Relaxed structures from a DFT study of H2O adsorbed on Si-terminated C49-TiSi2(021) (axes a < c < b)

They can include metastable forms and reference structures, such as a clean host or a free molecule. Learned potentials proposed many of the starting structures, and made any amorphous part.

A slab (H2OSi60Ti30), relaxed in rev-vdW-DF2 with the first 50 atoms held:
93
Lattice="11.7086 0 0 -1.6479 11.592 0 0 0 25" pbc="T T F"
Si 1.822 2.099 6
Si 10.859 4.418 6
Si 8.188 6.736 6
Si 5.517 9.055 6
Si 2.845 11.373 6
Si 8.806 2.053 6.371
Si 6.135 4.371 6.371
Si 3.464 6.689 6.371
Si 0.793 9.008 6.371
Si 9.83 11.326 6.371
Ti 7.108 0.096 7.026
Ti 4.437 2.414 7.026
Ti 1.766 4.732 7.026
Ti -0.906 7.051 7.026
Ti 8.132 9.369 7.026
Ti 11.299 2.226 7.299
Ti 8.627 4.544 7.299
Ti 5.956 6.863 7.299
Ti 3.285 9.181 7.299
Ti 0.614 11.499 7.299
Si 9.6 0.269 7.954
Si 6.929 2.587 7.954
Si 4.258 4.906 7.954
Si 1.586 7.224 7.954
Si -1.085 9.543 7.954
Si 4.876 0.222 8.325
Si 2.205 2.541 8.325
Si -0.466 4.859 8.325
Si 8.571 7.177 8.325
Si 5.9 9.496 8.325
Si 0.732 0.844 9.162
Si 9.77 3.162 9.162
Si 7.098 5.481 9.162
Si 4.427 7.799 9.162
Si 1.756 10.117 9.162
Si 7.717 0.797 9.533
Si 5.045 3.115 9.533
Si 2.374 5.434 9.533
Si -0.297 7.752 9.533
Si 8.74 10.07 9.533
Ti 3.347 1.158 10.188
Ti 0.676 3.477 10.188
Ti 9.713 5.795 10.188
Ti 7.042 8.114 10.188
Ti 4.371 10.432 10.188
Ti 10.209 0.97 10.46
Ti 7.538 3.289 10.46
Ti 4.866 5.607 10.46
Ti 2.195 7.926 10.46
Ti -0.476 10.244 10.46
Si 5.844 1.339 11.137
Si 3.175 3.657 11.137
Si 0.502 5.973 11.136
Si 9.538 8.292 11.139
Si 6.867 10.61 11.136
Si 1.148 1.323 11.515
Si 10.185 3.641 11.515
Si 7.51 5.956 11.513
Si 4.843 8.276 11.517
Si 2.172 10.596 11.515
Si 8.714 1.945 12.33
Si 6.034 4.255 12.299
Si 3.371 6.583 12.329
Si 0.7 8.902 12.326
Si 9.738 11.219 12.326
Si 3.924 1.824 12.816
Si 1.255 4.144 12.818
Si 10.289 6.457 12.816
Si 7.615 8.775 12.818
Si 4.949 11.1 12.817
Ti 11.254 2.17 13.337
Ti 8.574 4.487 13.324
Ti 5.907 6.797 13.331
Ti 3.237 9.128 13.338
Ti 0.566 11.444 13.334
Ti 6.457 2.067 13.618
Ti 3.804 4.367 13.621
Ti 1.118 6.685 13.614
Ti 10.155 9.002 13.613
Ti 7.484 11.32 13.613
Si 4.797 0.132 14.368
Si 2.125 2.448 14.367
Si -0.551 4.758 14.366
Si 8.484 7.075 14.363
Si 5.81 9.399 14.367
Si 8.891 2.149 14.645
Si 3.546 6.784 14.645
Si 0.871 9.103 14.642
Si 9.912 11.417 14.641
Si 6.2 4.449 14.657
H 7.448 5.743 16.568
O 6.829 5 16.755
H 7.392 4.27 17.084

A slab (H2OSi60Ti30), relaxed in rev-vdW-DF2 with the first 50 atoms held:
93
Lattice="11.7086 0 0 -1.6479 11.592 0 0 0 25" pbc="T T F"
Si 1.822 2.099 6
Si 10.859 4.418 6
Si 8.188 6.736 6
Si 5.517 9.055 6
Si 2.845 11.373 6
Si 8.806 2.053 6.371
Si 6.135 4.371 6.371
Si 3.464 6.689 6.371
Si 0.793 9.008 6.371
Si 9.83 11.326 6.371
Ti 7.108 0.096 7.026
Ti 4.437 2.414 7.026
Ti 1.766 4.732 7.026
Ti -0.906 7.051 7.026
Ti 8.132 9.369 7.026
Ti 11.299 2.226 7.299
Ti 8.627 4.544 7.299
Ti 5.956 6.863 7.299
Ti 3.285 9.181 7.299
Ti 0.614 11.499 7.299
Si 9.6 0.269 7.954
Si 6.929 2.587 7.954
Si 4.258 4.906 7.954
Si 1.586 7.224 7.954
Si -1.085 9.543 7.954
Si 4.876 0.222 8.325
Si 2.205 2.541 8.325
Si -0.466 4.859 8.325
Si 8.571 7.177 8.325
Si 5.9 9.496 8.325
Si 0.732 0.844 9.162
Si 9.77 3.162 9.162
Si 7.098 5.481 9.162
Si 4.427 7.799 9.162
Si 1.756 10.117 9.162
Si 7.717 0.797 9.533
Si 5.045 3.115 9.533
Si 2.374 5.434 9.533
Si -0.297 7.752 9.533
Si 8.74 10.07 9.533
Ti 3.347 1.158 10.188
Ti 0.676 3.477 10.188
Ti 9.713 5.795 10.188
Ti 7.042 8.114 10.188
Ti 4.371 10.432 10.188
Ti 10.209 0.97 10.46
Ti 7.538 3.289 10.46
Ti 4.866 5.607 10.46
Ti 2.195 7.926 10.46
Ti -0.476 10.244 10.46
Si 5.842 1.34 11.138
Si 0.504 5.973 11.137
Si 9.537 8.292 11.134
Si 6.867 10.609 11.135
Si 3.177 3.66 11.167
Si 1.141 1.315 11.51
Si 10.186 3.641 11.502
Si 7.504 5.953 11.51
Si 4.837 8.267 11.511
Si 2.171 10.597 11.503
Si 8.713 1.946 12.32
Si 6.021 4.26 12.332
Si 3.371 6.56 12.332
Si 0.7 8.899 12.32
Si 9.73 11.211 12.319
Si 3.93 1.827 12.837
Si 1.255 4.149 12.835
Si 10.296 6.465 12.812
Si 7.618 8.777 12.813
Si 4.951 11.104 12.813
Ti 11.231 2.167 13.314
Ti 8.599 4.488 13.313
Ti 5.906 6.805 13.344
Ti 3.234 9.143 13.316
Ti 0.565 11.424 13.316
Ti 6.469 2.056 13.618
Ti 1.125 6.693 13.619
Ti 10.156 9.002 13.612
Ti 7.483 11.322 13.612
Ti 3.791 4.365 13.755
Si 2.011 2.324 14.28
Si 4.804 0.124 14.374
Si -0.555 4.773 14.372
Si 8.492 7.08 14.366
Si 5.814 9.404 14.366
Si 8.892 2.148 14.636
Si 6.3 4.49 14.63
Si 3.557 6.86 14.633
Si 0.876 9.105 14.636
Si 9.909 11.417 14.633
O 3.655 4.163 16.11
H 3.968 3.257 16.312
H 2.698 4.148 16.32

A slab (H2OSi60Ti30), relaxed in rev-vdW-DF2 with the first 50 atoms held:
93
Lattice="11.7086 0 0 -1.6479 11.592 0 0 0 25" pbc="T T F"
Si 1.822 2.099 6
Si 10.859 4.418 6
Si 8.188 6.736 6
Si 5.517 9.055 6
Si 2.845 11.373 6
Si 8.806 2.053 6.371
Si 6.135 4.371 6.371
Si 3.464 6.689 6.371
Si 0.793 9.008 6.371
Si 9.83 11.326 6.371
Ti 7.108 0.096 7.026
Ti 4.437 2.414 7.026
Ti 1.766 4.732 7.026
Ti -0.906 7.051 7.026
Ti 8.132 9.369 7.026
Ti 11.299 2.226 7.299
Ti 8.627 4.544 7.299
Ti 5.956 6.863 7.299
Ti 3.285 9.181 7.299
Ti 0.614 11.499 7.299
Si 9.6 0.269 7.954
Si 6.929 2.587 7.954
Si 4.258 4.906 7.954
Si 1.586 7.224 7.954
Si -1.085 9.543 7.954
Si 4.876 0.222 8.325
Si 2.205 2.541 8.325
Si -0.466 4.859 8.325
Si 8.571 7.177 8.325
Si 5.9 9.496 8.325
Si 0.732 0.844 9.162
Si 9.77 3.162 9.162
Si 7.098 5.481 9.162
Si 4.427 7.799 9.162
Si 1.756 10.117 9.162
Si 7.717 0.797 9.533
Si 5.045 3.115 9.533
Si 2.374 5.434 9.533
Si -0.297 7.752 9.533
Si 8.74 10.07 9.533
Ti 3.347 1.158 10.188
Ti 0.676 3.477 10.188
Ti 9.713 5.795 10.188
Ti 7.042 8.114 10.188
Ti 4.371 10.432 10.188
Ti 10.209 0.97 10.46
Ti 7.538 3.289 10.46
Ti 4.866 5.607 10.46
Ti 2.195 7.926 10.46
Ti -0.476 10.244 10.46
Si 5.847 1.336 11.137
Si 3.171 3.655 11.134
Si 0.501 5.972 11.135
Si 9.537 8.295 11.138
Si 6.871 10.615 11.168
Si 1.137 1.316 11.51
Si 10.18 3.63 11.511
Si 7.514 5.96 11.503
Si 4.836 8.27 11.51
Si 2.172 10.596 11.502
Si 8.714 1.924 12.332
Si 6.043 4.263 12.321
Si 3.364 6.574 12.319
Si 0.699 8.901 12.32
Si 9.715 11.215 12.332
Si 3.93 1.829 12.812
Si 1.251 4.14 12.813
Si 10.294 6.467 12.813
Si 7.625 8.782 12.838
Si 4.95 11.104 12.836
Ti 11.248 2.169 13.343
Ti 8.576 4.506 13.316
Ti 5.907 6.788 13.316
Ti 3.217 9.122 13.314
Ti 0.586 11.444 13.313
Ti 6.467 2.056 13.619
Ti 3.79 4.365 13.612
Ti 1.117 6.685 13.612
Ti 10.164 9.011 13.618
Ti 7.487 11.32 13.756
Si 5.705 9.278 14.28
Si 4.787 0.137 14.372
Si 2.126 2.443 14.366
Si -0.552 4.766 14.366
Si 8.499 7.078 14.374
Si 8.898 2.222 14.633
Si 6.218 4.468 14.636
Si 3.542 6.78 14.633
Si 0.878 9.103 14.636
Si 9.996 11.446 14.63
O 7.353 11.113 16.11
H 7.7 10.22 16.313
H 6.397 11.061 16.317

A slab (H2OSi60Ti30), relaxed in rev-vdW-DF2 with the first 50 atoms held:
93
Lattice="11.7086 0 0 -1.6479 11.592 0 0 0 25" pbc="T T F"
Si 1.822 2.099 6
Si 10.859 4.418 6
Si 8.188 6.736 6
Si 5.517 9.055 6
Si 2.845 11.373 6
Si 8.806 2.053 6.371
Si 6.135 4.371 6.371
Si 3.464 6.689 6.371
Si 0.793 9.008 6.371
Si 9.83 11.326 6.371
Ti 7.108 0.096 7.026
Ti 4.437 2.414 7.026
Ti 1.766 4.732 7.026
Ti -0.906 7.051 7.026
Ti 8.132 9.369 7.026
Ti 11.299 2.226 7.299
Ti 8.627 4.544 7.299
Ti 5.956 6.863 7.299
Ti 3.285 9.181 7.299
Ti 0.614 11.499 7.299
Si 9.6 0.269 7.954
Si 6.929 2.587 7.954
Si 4.258 4.906 7.954
Si 1.586 7.224 7.954
Si -1.085 9.543 7.954
Si 4.876 0.222 8.325
Si 2.205 2.541 8.325
Si -0.466 4.859 8.325
Si 8.571 7.177 8.325
Si 5.9 9.496 8.325
Si 0.732 0.844 9.162
Si 9.77 3.162 9.162
Si 7.098 5.481 9.162
Si 4.427 7.799 9.162
Si 1.756 10.117 9.162
Si 7.717 0.797 9.533
Si 5.045 3.115 9.533
Si 2.374 5.434 9.533
Si -0.297 7.752 9.533
Si 8.74 10.07 9.533
Ti 3.347 1.158 10.188
Ti 0.676 3.477 10.188
Ti 9.713 5.795 10.188
Ti 7.042 8.114 10.188
Ti 4.371 10.432 10.188
Ti 10.209 0.97 10.46
Ti 7.538 3.289 10.46
Ti 4.866 5.607 10.46
Ti 2.195 7.926 10.46
Ti -0.476 10.244 10.46
Si 5.844 1.335 11.134
Si 3.171 3.658 11.137
Si 9.541 8.291 11.138
Si 6.866 10.61 11.135
Si 0.505 5.979 11.168
Si 1.147 1.324 11.502
Si 10.178 3.634 11.509
Si 7.514 5.959 11.504
Si 4.833 8.271 11.511
Si 2.166 10.585 11.51
Si 8.706 1.937 12.319
Si 6.041 4.265 12.321
Si 3.349 6.579 12.333
Si 0.699 8.878 12.332
Si 9.737 11.218 12.319
Si 3.929 1.831 12.811
Si 1.26 4.145 12.835
Si 10.293 6.465 12.839
Si 7.625 8.783 12.813
Si 4.946 11.096 12.813
Ti 11.25 2.15 13.313
Ti 8.56 4.485 13.316
Ti 5.925 6.807 13.317
Ti 3.236 9.123 13.343
Ti 0.562 11.465 13.311
Ti 6.46 2.049 13.612
Ti 3.796 4.374 13.62
Ti 10.162 9.013 13.618
Ti 7.485 11.32 13.612
Ti 1.115 6.688 13.757
Si -0.652 4.633 14.282
Si 4.791 0.13 14.366
Si 2.133 2.44 14.371
Si 8.483 7.093 14.376
Si 5.82 9.398 14.366
Si 8.885 2.143 14.633
Si 6.22 4.467 14.637
Si 3.616 6.804 14.634
Si 0.889 9.193 14.629
Si 9.913 11.424 14.635
O 0.908 6.539 16.111
H 0.897 5.579 16.312
H -0.001 6.846 16.308

A slab (H2OSi60Ti30), relaxed in rev-vdW-DF2 with the first 50 atoms held:
93
Lattice="11.7086 0 0 -1.6479 11.592 0 0 0 25" pbc="T T F"
Si 1.822 2.099 6
Si 10.859 4.418 6
Si 8.188 6.736 6
Si 5.517 9.055 6
Si 2.845 11.373 6
Si 8.806 2.053 6.371
Si 6.135 4.371 6.371
Si 3.464 6.689 6.371
Si 0.793 9.008 6.371
Si 9.83 11.326 6.371
Ti 7.108 0.096 7.026
Ti 4.437 2.414 7.026
Ti 1.766 4.732 7.026
Ti -0.906 7.051 7.026
Ti 8.132 9.369 7.026
Ti 11.299 2.226 7.299
Ti 8.627 4.544 7.299
Ti 5.956 6.863 7.299
Ti 3.285 9.181 7.299
Ti 0.614 11.499 7.299
Si 9.6 0.269 7.954
Si 6.929 2.587 7.954
Si 4.258 4.906 7.954
Si 1.586 7.224 7.954
Si -1.085 9.543 7.954
Si 4.876 0.222 8.325
Si 2.205 2.541 8.325
Si -0.466 4.859 8.325
Si 8.571 7.177 8.325
Si 5.9 9.496 8.325
Si 0.732 0.844 9.162
Si 9.77 3.162 9.162
Si 7.098 5.481 9.162
Si 4.427 7.799 9.162
Si 1.756 10.117 9.162
Si 7.717 0.797 9.533
Si 5.045 3.115 9.533
Si 2.374 5.434 9.533
Si -0.297 7.752 9.533
Si 8.74 10.07 9.533
Ti 3.347 1.158 10.188
Ti 0.676 3.477 10.188
Ti 9.713 5.795 10.188
Ti 7.042 8.114 10.188
Ti 4.371 10.432 10.188
Ti 10.209 0.97 10.46
Ti 7.538 3.289 10.46
Ti 4.866 5.607 10.46
Ti 2.195 7.926 10.46
Ti -0.476 10.244 10.46
Si 5.836 1.344 11.134
Si 3.18 3.648 11.133
Si 0.49 5.988 11.116
Si 9.537 8.291 11.135
Si 6.883 10.602 11.116
Si 1.168 1.305 11.541
Si 10.193 3.642 11.516
Si 7.516 5.962 11.515
Si 4.843 8.286 11.516
Si 2.151 10.614 11.541
Si 8.725 1.951 12.325
Si 6.047 4.269 12.321
Si 3.375 6.595 12.325
Si 0.696 8.906 12.321
Si 9.743 11.216 12.321
Si 1.244 4.179 12.747
Si 4.986 11.093 12.748
Si 10.285 6.456 12.807
Si 7.615 8.773 12.807
Si 3.916 1.814 12.877
Ti 11.261 2.168 13.348
Ti 8.582 4.486 13.334
Ti 5.904 6.809 13.334
Ti 3.232 9.136 13.348
Ti 0.559 11.437 13.507
Ti 6.479 2.056 13.602
Ti 3.795 4.386 13.601
Ti 1.117 6.671 13.594
Ti 10.145 8.99 13.608
Ti 7.471 11.319 13.595
Si 4.942 0.078 14.33
Si 2.053 2.587 14.33
Si -0.544 4.757 14.353
Si 8.477 7.07 14.359
Si 5.81 9.404 14.353
Si 8.894 2.141 14.643
Si 6.22 4.469 14.635
Si 3.539 6.788 14.642
Si 0.848 9.015 14.637
Si 9.829 11.382 14.637
O 2.413 0.083 16.013
H 2.189 1.018 16.232
H 1.722 11.59 16.232
